Relaxed point defects in La2SnO5 (Pnma)

Each is one defect in a periodic cell, named by the atoms that it adds and removes. Nearby atoms may have rearranged, and its site needn't be the most stable one. Unless it was free, the lattice is the bulk crystal's, which may come from another functional.

La in place of one O atom (La25O59Sn12, charge -3), loosely relaxed in r2SCAN:
96
Lattice="-11.1847 0 0 0 0 -11.7977 0 -11.9185 0" pbc="T T T"
O -8.736 -6.959 -11.165
La -9.962 -1.015 -11.207
La -7.056 -8.972 -10.989
La -7.061 -4.945 -10.989
La -6.682 -1.003 -10.818
O -5.548 -10.736 -10.691
O -5.542 -3.188 -10.687
O -8.481 -11.323 -10.551
O -5.712 -6.963 -10.572
O -8.47 -2.629 -10.559
Sn -1.867 -0.994 -10.611
O -2.703 -10.875 -10.538
O -2.621 -6.96 -10.478
O -2.689 -3.042 -10.538
Sn -1.973 -8.954 -10.438
Sn -1.969 -4.966 -10.438
O -0.129 -8.958 -9.737
O -0.122 -4.97 -9.747
La -9.939 -6.965 -9.116
O -8.419 -8.851 -8.923
O -8.414 -5.082 -8.92
O -10.599 -1.01 -8.876
O -2.881 -1 -8.774
La -9.883 -10.727 -8.726
O -2.941 -8.92 -8.668
O -2.939 -5.002 -8.669
La -9.879 -3.207 -8.724
La -4.336 -10.963 -8.616
La -4.332 -2.96 -8.616
O -5.803 -1.003 -8.648
La -4.389 -6.962 -8.53
O -5.619 -8.964 -7.742
O -5.614 -4.962 -7.733
O -8.016 -11.055 -7.196
O -8.017 -2.878 -7.191
Sn -7.474 -8.983 -7.142
O -8.068 -6.967 -7.068
O -0.067 -6.963 -7.145
Sn -7.47 -4.952 -7.138
O -0.123 -10.787 -6.894
O -0.122 -3.138 -6.893
La -1.386 -1.002 -6.824
La -1.525 -8.905 -6.653
La -1.523 -5.02 -6.653
Sn -6.951 -1.003 -6.612
O -3.092 -10.965 -6.491
O -3.102 -6.961 -6.474
O -3.085 -2.957 -6.49
O -8.192 -9.037 -5.298
O -8.193 -4.897 -5.296
La -9.718 -6.963 -5.138
O -8.443 -1.003 -5.056
La -9.825 -10.968 -4.938
La -9.82 -2.957 -4.939
O -0.124 -1.003 -4.888
O -0.046 -8.742 -4.75
O -0.048 -5.186 -4.749
Sn -3.689 -10.946 -4.589
O -3.074 -8.941 -4.626
Sn -3.694 -6.96 -4.571
O -3.076 -4.978 -4.627
Sn -3.69 -2.972 -4.59
O -3.062 -1.001 -4.594
O -5.581 -6.963 -4.105
O -5.504 -2.995 -3.857
O -5.501 -10.926 -3.847
La -6.815 -8.946 -3.224
O -8.285 -6.963 -3.164
La -6.81 -4.98 -3.226
La -6.979 -1.003 -3.074
O -8.232 -10.842 -3.024
O -8.229 -3.083 -3.029
O -11.062 -10.91 -2.858
O -11.063 -3.011 -2.863
O -2.696 -10.886 -2.834
O -2.753 -6.959 -2.797
O -2.699 -3.034 -2.834
La -1.323 -1.001 -2.845
La -1.265 -8.92 -2.738
La -1.265 -5.001 -2.74
O -11.037 -6.961 -1.936
Sn -9.516 -3.213 -1.458
Sn -9.517 -10.718 -1.449
Sn -9.167 -6.961 -1.333
O -8.646 -1.005 -1.301
O -8.392 -8.857 -1.244
O -5.473 -8.861 -1.2
O -8.387 -5.067 -1.249
O -5.47 -5.056 -1.201
O -5.542 -1.003 -1.115
La -4.099 -10.91 -0.843
La -4.095 -3.009 -0.836
La -4.1 -6.959 -0.739
O -2.736 -0.999 -0.724
O -2.432 -8.921 -0.589
O -2.432 -5.002 -0.589

La in place of one O atom (La25O59Sn12, charge +2, atomic moments summing to 0.7 μB), loosely relaxed in r2SCAN:
96
Lattice="-11.1847 0 0 0 0 -11.7977 0 -11.9185 0" pbc="T T T"
La -10.537 -1.078 -11.756
O -9.486 -3.149 -11.375
O -8.666 -6.893 -11.25
La -6.956 -8.779 -10.996
La -7.004 -5.023 -10.97
La -6.832 -0.965 -10.955
O -5.748 -10.815 -10.646
O -5.635 -6.906 -10.609
O -5.766 -3.025 -10.625
O -2.846 -10.939 -10.44
Sn -2.074 -8.95 -10.365
O -2.644 -6.938 -10.405
O -2.859 -2.944 -10.417
Sn -2.074 -4.925 -10.336
Sn -2.26 -0.984 -10.278
O -8.956 -0.745 -9.966
O -0.206 -9.004 -9.788
O -0.405 -0.995 -9.567
O -0.289 -4.932 -9.529
La -10.063 -6.958 -9.216
O -8.583 -8.963 -9.14
O -8.597 -4.984 -9.099
La -10.022 -3.051 -9.012
La -10.086 -10.854 -8.931
O -3.01 -8.959 -8.599
O -3.072 -4.922 -8.601
La -4.529 -10.874 -8.456
La -4.383 -6.944 -8.457
O -3.196 -0.976 -8.528
La -4.545 -2.996 -8.445
O -6.061 -0.955 -8.202
O -5.812 -5.023 -7.955
O -5.818 -8.874 -7.942
Sn -7.667 -8.898 -7.308
O -8.355 -6.973 -7.299
Sn -7.653 -5.036 -7.316
O -8.253 -3.048 -7.278
Sn -7.823 -0.972 -7.288
O -8.329 -10.842 -7.222
O -0.086 -6.979 -7.075
O -0.118 -10.893 -6.986
O -0.104 -2.985 -7.027
La -1.448 -4.971 -6.696
La -1.485 -0.99 -6.705
La -1.471 -8.921 -6.62
O -3.13 -10.888 -6.43
O -3.034 -6.944 -6.419
O -3.103 -2.985 -6.446
O -8.073 -5.008 -5.385
O -8.07 -8.913 -5.346
O -7.989 -0.965 -5.284
La -9.704 -6.941 -5.107
La -9.681 -2.973 -5.124
La -9.677 -10.918 -5.001
O -11.08 -0.985 -4.806
O -11.062 -8.935 -4.661
O -11.07 -4.943 -4.705
O -2.921 -0.976 -4.596
Sn -3.537 -10.894 -4.489
O -2.854 -8.926 -4.507
Sn -3.463 -6.945 -4.474
O -2.869 -4.957 -4.528
Sn -3.517 -2.983 -4.508
O -5.33 -6.965 -3.913
O -5.346 -10.911 -3.759
O -5.339 -2.957 -3.818
La -6.634 -4.995 -3.385
La -6.697 -8.898 -3.319
O -8.102 -3.056 -3.3
O -8.148 -6.897 -3.221
La -6.715 -0.998 -3.231
O -8.102 -10.92 -3.086
La -1.182 -0.959 -2.82
O -2.549 -10.909 -2.728
O -2.5 -6.931 -2.706
O -2.556 -2.953 -2.736
La -1.079 -8.939 -2.585
La -1.107 -4.926 -2.62
O -10.84 -11.011 -2.097
O -10.875 -2.84 -2.126
O -10.916 -6.894 -2.004
Sn -9.011 -3.174 -1.541
O -8.308 -8.772 -1.354
Sn -9.054 -6.889 -1.417
Sn -8.98 -10.715 -1.289
O -8.224 -4.996 -1.349
O -5.406 -8.869 -1.169
O -5.378 -4.959 -1.188
O -8.286 -1.292 -1.189
O -5.274 -0.964 -1.103
La -4.117 -10.807 -0.837
La -4.016 -6.917 -0.776
La -4.095 -3.039 -0.825
O -2.449 -8.939 -0.514
O -2.418 -4.918 -0.494
O -1.819 -1.007 -0.426

La in place of one O atom (La25O59Sn12, charge +4, atomic moments summing to 0.6 μB), loosely relaxed in r2SCAN:
96
Lattice="-11.1847 0 0 0 0 -11.7977 0 -11.9185 0" pbc="T T T"
O -8.965 -11.325 -11.367
O -8.941 -2.576 -11.405
O -8.591 -6.967 -11.265
La -6.968 -8.881 -10.984
La -6.962 -5.051 -10.981
La -6.922 -0.998 -10.818
O -5.724 -10.902 -10.636
O -5.638 -6.966 -10.645
O -5.729 -3.021 -10.635
O -2.651 -6.96 -10.473
O -2.82 -10.95 -10.436
Sn -2.052 -8.953 -10.402
Sn -2.054 -4.966 -10.403
O -2.824 -2.971 -10.437
Sn -2.284 -1.002 -10.285
O -0.195 -8.979 -9.784
O -0.192 -4.939 -9.798
O -0.347 -1.003 -9.737
La -10.028 -6.961 -9.216
O -8.567 -8.951 -9.103
O -8.564 -4.969 -9.106
La -10 -10.85 -9.045
La -10 -3.073 -9.048
O -8.719 -1.006 -9.045
O -2.982 -8.954 -8.628
O -2.979 -4.968 -8.628
La -4.465 -10.876 -8.464
La -4.363 -6.963 -8.49
La -4.467 -3.048 -8.463
O -3.121 -1.003 -8.511
O -5.907 -1.003 -8.219
O -5.786 -8.902 -7.968
O -5.786 -5.024 -7.963
O -8.23 -10.909 -7.254
Sn -7.622 -8.911 -7.304
O -8.298 -6.961 -7.281
Sn -7.622 -5.013 -7.301
O -8.231 -3.016 -7.256
Sn -7.656 -1.002 -7.338
O -0.041 -10.93 -7.063
O -0.036 -6.961 -7.073
O -0.035 -2.997 -7.068
La -1.431 -8.93 -6.684
La -1.43 -4.995 -6.683
La -1.467 -1.004 -6.726
O -3.01 -10.898 -6.475
O -3.011 -3.029 -6.473
O -3.005 -6.961 -6.447
O -8.086 -8.925 -5.366
O -8.083 -4.994 -5.359
O -8.049 -1.008 -5.4
La -9.672 -10.933 -5.165
La -9.672 -2.994 -5.168
La -9.69 -6.962 -5.104
O -11.112 -1.009 -4.79
O -11.049 -8.991 -4.671
O -11.048 -4.931 -4.664
Sn -3.518 -10.869 -4.566
Sn -3.524 -3.057 -4.565
O -3.015 -1.005 -4.639
O -2.84 -8.925 -4.545
Sn -3.477 -6.962 -4.512
O -2.84 -4.999 -4.544
O -5.38 -10.873 -4.003
O -5.388 -3.051 -4.002
O -5.339 -6.957 -3.908
La -6.537 -0.996 -3.475
O -8.07 -11.008 -3.257
La -6.677 -8.906 -3.35
La -6.678 -5.019 -3.344
O -8.08 -2.893 -3.213
O -8.135 -6.965 -3.133
La -1.313 -1.002 -2.906
O -2.608 -10.941 -2.769
O -2.609 -2.985 -2.769
O -2.519 -6.964 -2.73
La -1.13 -8.952 -2.604
La -1.138 -4.982 -2.603
O -10.95 -6.964 -1.999
O -10.942 -11.099 -1.874
O -10.956 -2.823 -1.859
Sn -8.994 -10.847 -1.53
Sn -9.031 -3.127 -1.524
Sn -9.102 -6.976 -1.381
O -8.426 -8.962 -1.307
O -8.426 -4.988 -1.302
O -5.455 -8.956 -1.199
O -5.457 -4.968 -1.198
O -5.53 -1.003 -1.193
La -4.146 -10.88 -0.801
La -4.049 -6.965 -0.802
La -4.147 -3.041 -0.802
O -2.5 -8.992 -0.542
O -2.504 -4.934 -0.543
O -2.092 -1 -0.492
La -10.799 -0.984 -0.125

La in place of one O atom (La25O59Sn12, charge -2, atomic moments summing to 0.7 μB), loosely relaxed in r2SCAN:
96
Lattice="-11.1847 0 0 0 0 -11.7977 0 -11.9185 0" pbc="T T T"
O -8.723 -6.959 -11.185
La -10.053 -0.924 -11.237
La -7.06 -8.975 -11.003
La -7.043 -4.99 -10.985
O -8.619 -2.727 -10.829
La -6.721 -1.028 -10.837
O -5.591 -10.768 -10.697
O -5.588 -3.183 -10.69
O -8.522 -11.35 -10.558
O -5.705 -6.992 -10.567
Sn -1.923 -1.014 -10.583
O -2.746 -10.886 -10.527
O -2.624 -6.97 -10.463
O -2.748 -3.052 -10.531
Sn -1.985 -8.971 -10.425
Sn -1.995 -4.971 -10.429
O -0.138 -4.97 -9.765
O -0.136 -8.988 -9.725
La -9.95 -6.971 -9.126
O -8.415 -8.85 -8.928
O -8.432 -5.07 -8.942
O -10.556 -1.005 -8.94
La -9.904 -3.21 -8.771
La -9.868 -10.729 -8.69
O -2.949 -8.935 -8.656
O -2.943 -5 -8.652
O -5.867 -1.013 -8.658
O -2.917 -1.01 -8.741
La -4.368 -10.965 -8.608
La -4.36 -2.971 -8.605
La -4.383 -6.971 -8.515
O -5.634 -4.968 -7.765
O -5.619 -8.959 -7.724
O -8.006 -11.041 -7.181
Sn -7.487 -4.943 -7.162
O -8.035 -2.866 -7.237
Sn -7.476 -8.961 -7.138
O -8.09 -6.955 -7.08
O -0.054 -6.948 -7.141
O -0.12 -10.821 -6.865
O -0.104 -3.127 -6.917
La -1.415 -1.008 -6.784
La -1.515 -8.907 -6.654
La -1.514 -5.013 -6.649
Sn -6.956 -1.01 -6.639
O -3.093 -10.965 -6.487
O -3.075 -6.96 -6.469
O -3.08 -2.961 -6.483
O -8.198 -9.017 -5.29
O -8.175 -4.88 -5.31
La -9.718 -6.944 -5.138
O -8.449 -1.004 -5.07
La -9.811 -10.969 -4.933
La -9.808 -2.959 -4.944
O -0.038 -8.724 -4.752
O -0.123 -1.048 -4.837
O -0.02 -5.12 -4.724
Sn -3.668 -10.939 -4.581
O -3.05 -8.94 -4.618
Sn -3.669 -6.958 -4.568
O -3.05 -4.979 -4.611
Sn -3.645 -2.974 -4.573
O -3.033 -0.996 -4.587
O -5.562 -6.97 -4.123
O -5.476 -10.92 -3.833
O -5.437 -2.992 -3.793
La -6.764 -4.987 -3.255
La -6.8 -8.935 -3.232
O -8.264 -6.916 -3.146
O -8.147 -3.089 -3.086
La -6.918 -0.996 -3.13
O -8.192 -10.862 -3.023
O -11.043 -10.877 -2.847
O -2.68 -10.89 -2.821
O -2.747 -6.953 -2.784
O -2.633 -3.024 -2.827
La -1.314 -0.984 -2.807
La -1.268 -8.908 -2.737
La -1.242 -5.003 -2.704
O -10.98 -3.004 -2.642
O -11.042 -6.956 -1.934
Sn -9.489 -10.689 -1.48
Sn -9.318 -3.126 -1.454
O -8.683 -1.093 -1.35
O -8.417 -8.842 -1.278
Sn -9.175 -6.938 -1.339
O -5.486 -8.867 -1.199
O -5.492 -5.082 -1.198
O -8.452 -4.999 -1.217
O -5.575 -1.009 -1.117
La -4.116 -3.018 -0.852
La -4.118 -10.915 -0.836
La -4.092 -6.977 -0.728
O -2.77 -1.01 -0.71
O -2.431 -8.934 -0.579
O -2.447 -5.004 -0.58

La in place of one Sn atom (La25O60Sn11, charge -1), loosely relaxed in r2SCAN:
96
Lattice="-11.1847 0 0 0 0 -11.7977 0 -11.9185 0" pbc="T T T"
O -8.652 -6.902 -11.216
O -8.652 -3.03 -11.215
O -8.433 -10.924 -10.964
La -7.029 -8.95 -10.965
La -7.044 -4.965 -11.006
La -7.032 -0.981 -10.965
O -5.578 -10.927 -10.581
O -5.636 -6.931 -10.594
O -5.634 -2.999 -10.596
O -2.643 -6.956 -10.458
O -2.644 -2.975 -10.459
O -2.62 -10.925 -10.448
Sn -2.003 -8.939 -10.42
Sn -2.027 -4.965 -10.415
Sn -2.003 -0.992 -10.42
O -0.121 -8.967 -9.885
O -0.122 -0.964 -9.882
O -0.167 -4.964 -9.821
La -9.993 -6.944 -9.181
La -9.992 -2.988 -9.182
La -9.932 -10.923 -9.092
O -8.584 -8.897 -8.995
O -8.562 -4.966 -9.036
O -8.584 -1.033 -8.994
O -2.973 -8.935 -8.653
O -2.974 -0.996 -8.653
O -2.989 -4.965 -8.648
La -4.402 -10.924 -8.508
La -4.411 -6.953 -8.513
La -4.41 -2.979 -8.513
O -5.761 -8.934 -7.864
O -5.744 -4.966 -7.855
O -5.761 -0.999 -7.863
Sn -7.609 -4.966 -7.264
O -8.217 -10.925 -7.21
Sn -7.619 -8.939 -7.233
O -8.233 -6.942 -7.21
O -8.233 -2.99 -7.21
Sn -7.619 -0.993 -7.233
O -0.084 -6.925 -7.12
O -0.083 -3.005 -7.119
O -0.087 -10.925 -7.037
La -1.461 -8.924 -6.684
La -1.467 -4.965 -6.682
La -1.462 -1.007 -6.684
O -3.038 -10.925 -6.455
O -3.055 -6.949 -6.457
O -3.055 -2.983 -6.456
O -8.191 -8.934 -5.327
O -8.132 -4.966 -5.339
O -8.191 -0.999 -5.325
La -9.722 -6.939 -5.127
La -9.723 -2.994 -5.126
La -9.809 -10.925 -4.99
O -11.169 -8.828 -4.785
O -11.169 -1.104 -4.785
O -11.139 -4.967 -4.711
O -2.975 -8.932 -4.588
O -2.948 -4.966 -4.583
O -2.976 -0.999 -4.588
Sn -3.619 -10.925 -4.549
Sn -3.593 -6.94 -4.536
Sn -3.594 -2.992 -4.536
O -5.495 -10.926 -4.036
O -5.457 -6.955 -3.956
O -5.457 -2.976 -3.955
La -6.81 -8.965 -3.256
La -6.774 -4.966 -3.292
La -6.81 -0.969 -3.253
O -8.175 -10.926 -3.172
O -8.22 -6.935 -3.178
O -8.22 -2.998 -3.176
O -2.65 -6.921 -2.755
O -2.648 -3.01 -2.757
O -11.157 -10.925 -2.726
O -2.746 -10.925 -2.746
La -1.259 -8.933 -2.725
La -1.259 -0.999 -2.725
La -1.173 -4.966 -2.614
O -10.999 -6.974 -1.978
O -10.999 -2.96 -1.978
Sn -9.128 -6.933 -1.369
Sn -9.128 -2.999 -1.368
La -9.427 -10.925 -1.251
O -8.381 -8.834 -1.262
O -8.482 -4.966 -1.338
O -8.381 -1.098 -1.261
O -5.461 -8.942 -1.173
O -5.5 -4.967 -1.184
O -5.46 -0.988 -1.171
La -4.122 -6.96 -0.761
La -4.122 -2.974 -0.767
La -4.111 -10.923 -0.74
O -2.473 -8.947 -0.56
O -2.474 -0.986 -0.559
O -2.525 -4.966 -0.546

Sn in place of one O atom (La24O59Sn13, charge +2), loosely relaxed in r2SCAN:
96
Lattice="-11.1847 0 0 0 0 -11.7977 0 -11.9185 0" pbc="T T T"
Sn -10.568 -1.078 -11.786
O -9.44 -2.783 -11.34
O -8.581 -6.908 -11.22
La -6.943 -8.842 -10.993
La -6.929 -5.037 -10.953
La -6.913 -1.006 -11.006
O -5.773 -10.926 -10.643
O -5.636 -6.951 -10.597
O -5.755 -2.956 -10.634
O -2.771 -10.92 -10.429
Sn -2.06 -8.942 -10.381
O -2.662 -6.95 -10.425
Sn -2.058 -4.958 -10.364
O -2.755 -2.974 -10.421
Sn -2.217 -0.984 -10.377
O -0.264 -0.993 -9.839
O -0.206 -8.974 -9.744
O -0.245 -4.969 -9.622
La -10.025 -6.959 -9.201
O -8.59 -9.004 -9.113
O -8.592 -4.939 -9.097
O -8.662 -0.933 -9.135
La -10.082 -10.856 -8.965
La -10.051 -3.055 -9.002
O -3.011 -8.943 -8.612
O -3.039 -4.953 -8.61
O -3.04 -0.982 -8.573
La -4.468 -10.895 -8.469
La -4.393 -6.953 -8.461
La -4.459 -2.99 -8.459
O -5.816 -4.973 -8.015
O -5.86 -0.979 -8.011
O -5.811 -8.928 -7.95
Sn -7.654 -8.94 -7.293
O -8.279 -6.966 -7.317
Sn -7.641 -4.973 -7.318
O -8.276 -2.964 -7.251
Sn -7.694 -0.967 -7.313
O -8.314 -10.907 -7.211
O -0.063 -6.953 -7.1
O -0.1 -10.924 -7.046
O -0.125 -2.948 -7.032
La -1.46 -8.907 -6.65
La -1.454 -4.974 -6.681
La -1.52 -0.984 -6.614
O -3.109 -10.902 -6.429
O -3.033 -6.946 -6.435
O -3.102 -2.975 -6.43
O -8.074 -4.988 -5.393
O -8.119 -0.965 -5.356
O -8.083 -8.923 -5.341
La -9.685 -6.939 -5.138
La -9.721 -2.972 -5.091
La -9.721 -10.901 -4.95
O -11.126 -0.983 -4.757
O -11.093 -8.873 -4.74
O -11.082 -4.985 -4.749
Sn -3.54 -10.889 -4.487
O -2.88 -8.922 -4.542
Sn -3.501 -6.947 -4.496
O -2.893 -4.965 -4.547
Sn -3.516 -2.986 -4.487
O -2.943 -0.976 -4.549
O -5.366 -6.972 -3.923
O -5.36 -10.898 -3.783
O -5.33 -2.983 -3.777
La -6.726 -8.918 -3.264
La -6.65 -4.997 -3.33
O -8.08 -3.053 -3.297
La -6.715 -0.991 -3.277
O -8.158 -6.892 -3.147
O -8.09 -10.934 -3.05
O -2.551 -10.894 -2.733
O -2.548 -6.935 -2.725
O -2.53 -2.97 -2.735
La -1.168 -0.951 -2.714
La -1.105 -8.914 -2.629
La -1.116 -4.956 -2.64
O -10.809 -10.854 -2.434
O -10.858 -2.981 -2.3
O -10.935 -6.906 -1.952
Sn -9.043 -3.096 -1.558
Sn -9.074 -6.908 -1.361
Sn -9.125 -10.805 -1.305
O -8.387 -8.847 -1.279
O -8.312 -1.209 -1.288
O -5.434 -4.999 -1.157
O -8.342 -4.932 -1.233
O -5.445 -8.888 -1.144
O -5.445 -0.988 -1.144
La -4.114 -10.898 -0.839
La -4.022 -6.941 -0.786
La -4.094 -2.997 -0.842
O -2.454 -8.956 -0.53
O -2.444 -4.936 -0.518
O -2.533 -0.987 -0.54

Sn in place of one O atom (La24O59Sn13, charge +4), loosely relaxed in r2SCAN:
96
Lattice="-11.1847 0 0 0 0 -11.7977 0 -11.9185 0" pbc="T T T"
O -8.692 -10.924 -11.258
O -8.697 -6.972 -11.216
O -8.695 -2.96 -11.216
La -7.054 -8.948 -10.978
La -7.089 -4.968 -11.014
La -7.054 -0.983 -10.976
O -5.637 -10.925 -10.611
O -5.698 -6.936 -10.63
O -5.701 -2.996 -10.633
O -2.582 -10.926 -10.455
O -2.684 -6.929 -10.475
O -2.685 -3.003 -10.477
Sn -2.061 -8.895 -10.434
Sn -2.039 -4.966 -10.441
Sn -2.062 -1.039 -10.435
O -0.169 -4.966 -9.867
O -0.203 -8.865 -9.837
O -0.203 -1.068 -9.84
La -10.242 -10.926 -9.339
La -10.096 -6.914 -9.193
La -10.096 -3.019 -9.193
O -8.606 -4.967 -8.992
O -8.678 -9.126 -8.93
O -8.679 -0.807 -8.929
La -4.329 -10.926 -8.595
O -2.98 -8.931 -8.65
La -4.372 -6.907 -8.554
O -2.945 -4.966 -8.642
La -4.372 -3.026 -8.558
O -2.979 -1.002 -8.65
O -5.786 -8.831 -8.149
O -5.787 -1.102 -8.15
O -5.8 -4.966 -7.844
Sn -7.558 -8.634 -7.421
Sn -7.559 -1.299 -7.421
Sn -7.65 -4.966 -7.228
O -11.111 -10.925 -7.054
O -8.381 -6.902 -7.108
O -0.104 -6.925 -7.06
O -8.382 -3.031 -7.109
O -0.105 -3.008 -7.06
La -1.453 -8.908 -6.7
La -1.542 -4.967 -6.66
La -1.454 -1.024 -6.699
O -2.988 -10.926 -6.457
O -3.078 -6.977 -6.439
O -3.079 -2.956 -6.44
Sn -6.301 -10.926 -5.91
O -7.786 -9.434 -5.605
O -7.788 -0.499 -5.604
O -8.204 -4.966 -5.314
La -9.859 -6.857 -5.02
La -9.859 -3.076 -5.02
La -9.935 -10.923 -4.887
O -11.085 -8.909 -4.708
O -11.163 -4.966 -4.688
O -11.084 -1.021 -4.708
Sn -3.392 -10.925 -4.505
O -2.88 -8.942 -4.544
Sn -3.571 -6.957 -4.508
O -2.966 -4.966 -4.546
Sn -3.571 -2.976 -4.509
O -2.88 -0.99 -4.544
O -5.386 -10.925 -4.068
O -5.438 -6.988 -3.908
O -5.436 -2.944 -3.903
La -6.775 -4.968 -3.293
O -8.083 -10.925 -3.153
O -8.216 -6.985 -3.165
O -8.216 -2.949 -3.165
La -6.764 -8.855 -3.099
La -6.768 -1.077 -3.101
O -2.611 -10.925 -2.683
O -2.631 -6.958 -2.729
O -2.629 -2.975 -2.731
La -1.197 -8.9 -2.57
La -1.241 -4.968 -2.567
La -1.196 -1.031 -2.57
O -10.896 -10.925 -2.259
O -10.994 -6.941 -2.071
O -10.995 -2.993 -2.072
Sn -9.122 -10.925 -1.403
Sn -9.17 -6.942 -1.361
Sn -9.171 -2.991 -1.361
O -8.525 -8.93 -1.316
O -8.53 -4.966 -1.347
O -8.526 -1.003 -1.316
O -5.557 -4.966 -1.2
O -5.553 -8.959 -1.143
O -5.555 -0.974 -1.143
La -4.161 -6.925 -0.774
La -4.16 -3.007 -0.778
La -4.099 -10.925 -0.724
O -2.57 -8.933 -0.55
O -2.589 -4.968 -0.555
O -2.57 -1.001 -0.552

Sn in place of one O atom (La24O59Sn13, charge +6), loosely relaxed in r2SCAN:
96
Lattice="-11.1847 0 0 0 0 -11.7977 0 -11.9185 0" pbc="T T T"
O -8.753 -10.924 -11.312
O -8.712 -6.955 -11.254
O -8.712 -2.977 -11.254
La -7.109 -8.964 -11.108
La -7.109 -0.966 -11.106
La -7.111 -4.967 -11.002
O -5.641 -10.925 -10.607
O -2.467 -10.926 -10.476
O -5.749 -7.045 -10.483
O -2.697 -6.916 -10.455
O -2.696 -3.017 -10.454
O -5.751 -2.889 -10.483
Sn -2.032 -8.867 -10.444
Sn -2.046 -4.967 -10.441
Sn -2.031 -1.067 -10.443
O -0.196 -8.849 -9.775
O -0.192 -4.966 -9.812
O -0.196 -1.081 -9.774
La -10.246 -10.922 -9.364
La -10.077 -6.894 -9.203
La -10.077 -3.038 -9.203
O -8.544 -9.144 -9
O -8.581 -4.967 -8.96
O -8.545 -0.785 -8.999
La -4.198 -10.926 -8.694
O -3.02 -8.902 -8.686
O -3.026 -4.966 -8.661
O -3.021 -1.031 -8.686
La -4.361 -6.891 -8.51
La -4.361 -3.041 -8.51
O -5.764 -4.966 -7.779
Sn -7.613 -8.663 -7.391
Sn -7.613 -1.27 -7.391
O -5.788 -9.452 -7.324
O -5.788 -0.481 -7.325
Sn -7.619 -4.967 -7.196
O -11.079 -10.925 -7.091
O -8.315 -6.911 -7.093
O -0.064 -6.921 -7.078
O -8.314 -3.022 -7.096
O -0.064 -3.012 -7.077
La -1.42 -8.893 -6.727
La -1.513 -4.967 -6.679
La -1.42 -1.039 -6.727
O -2.995 -10.926 -6.518
O -3.049 -6.975 -6.461
O -3.048 -2.959 -6.461
Sn -6.344 -10.926 -5.968
O -7.864 -9.556 -5.635
O -7.863 -0.379 -5.634
O -8.229 -4.966 -5.311
La -9.893 -6.846 -4.984
La -9.892 -3.085 -4.985
La -9.974 -10.926 -4.866
O -11.112 -8.897 -4.736
O -0.017 -4.965 -4.707
O -11.113 -1.036 -4.736
Sn -3.331 -10.926 -4.561
O -2.855 -8.938 -4.578
O -2.963 -4.966 -4.569
O -2.856 -0.995 -4.578
Sn -3.572 -6.956 -4.532
Sn -3.573 -2.978 -4.532
O -5.35 -10.926 -4.283
O -5.449 -6.981 -3.965
O -5.45 -2.952 -3.965
La -6.759 -4.966 -3.303
O -8.045 -10.926 -3.166
La -6.758 -8.847 -3.151
O -8.191 -6.983 -3.189
O -8.191 -2.949 -3.189
La -6.758 -1.086 -3.151
O -2.656 -10.926 -2.7
O -2.682 -6.963 -2.724
O -2.683 -2.97 -2.723
La -1.215 -8.886 -2.598
La -1.283 -4.966 -2.588
La -1.216 -1.045 -2.598
O -10.911 -10.926 -2.344
O -10.985 -6.927 -2.174
O -10.986 -3.005 -2.174
Sn -9.147 -10.925 -1.465
O -8.551 -8.924 -1.371
Sn -9.182 -6.928 -1.404
O -8.523 -4.965 -1.371
Sn -9.183 -3.004 -1.405
O -8.552 -1.008 -1.37
O -5.548 -8.961 -1.192
O -5.549 -0.973 -1.191
O -5.564 -4.965 -1.124
La -4.16 -6.933 -0.763
La -4.159 -2.999 -0.759
La -4.076 -10.927 -0.732
O -2.596 -4.968 -0.552
O -2.567 -8.917 -0.548
O -2.565 -1.018 -0.547
